Relaxed crystal structures

Ca2YTaO6 (P21/c), relaxed in PBE:
{"group": "P2_1/n", "cell": {"a": 5.626, "b": 5.847, "c": 8.115, "beta": 90.13}, "sites": [["Ca", "4e", 0.9857, 0.0519, 0.2466], ["Y", "2c", 0, 0.5, 0], ["Ta", "2b", 0.5, 0, 0], ["O", "4e", 0.1124, 0.452, 0.2666], ["O", "4e", 0.6791, 0.2852, 0.0655], ["O", "4e", 0.211, 0.1843, 0.9455]]}

NaLa2TaO6 (P21/c), relaxed in PBE:
{"group": "P2_1/n", "cell": {"a": 5.724, "b": 6.018, "c": 8.289, "beta": 89.07}, "sites": [["La", "4e", 0.9813, 0.0582, 0.2436], ["Na", "2c", 0, 0.5, 0], ["Ta", "2b", 0.5, 0, 0], ["O", "4e", 0.1239, 0.4401, 0.2758], ["O", "4e", 0.668, 0.2743, 0.0771], ["O", "4e", 0.2154, 0.1758, 0.9478]]}

Na2LiTaO4 (P2/c), relaxed in PBE:
{"group": "P2/c", "cell": {"a": 5.75, "b": 6.287, "c": 5.335, "beta": 108.34}, "sites": [["Ta", "2e", 0, 0.1521, 0.25], ["Li", "2e", 0, 0.6215, 0.25], ["Na", "2f", 0.5, 0.3909, 0.25], ["Na", "2f", 0.5, 0.8717, 0.25], ["O", "4g", 0.1987, 0.1074, 0.0025], ["O", "4g", 0.2148, 0.3552, 0.4678]]}

Na3TaO4 (P2/c), relaxed in PBE:
{"group": "P2/c", "cell": {"a": 5.836, "b": 6.642, "c": 5.496, "beta": 109.48}, "sites": [["Ta", "2e", 0, 0.1393, 0.25], ["Na", "2e", 0, 0.6209, 0.25], ["Na", "2f", 0.5, 0.3821, 0.25], ["Na", "2f", 0.5, 0.8778, 0.25], ["O", "4g", 0.1957, 0.0988, 0.0094], ["O", "4g", 0.2237, 0.3326, 0.4558]]}

Na2LiTaO4 (C2/c), relaxed in PBE:
{"group": "C2/c", "cell": {"a": 11.483, "b": 6.296, "c": 5.327, "beta": 108.9}, "sites": [["Ta", "4e", 0, 0.1533, 0.25], ["Li", "4e", 0, 0.6204, 0.25], ["Na", "8f", 0.2463, 0.3801, 0.2251], ["O", "8f", 0.1001, 0.1074, 0.005], ["O", "8f", 0.1079, 0.3549, 0.4698]]}
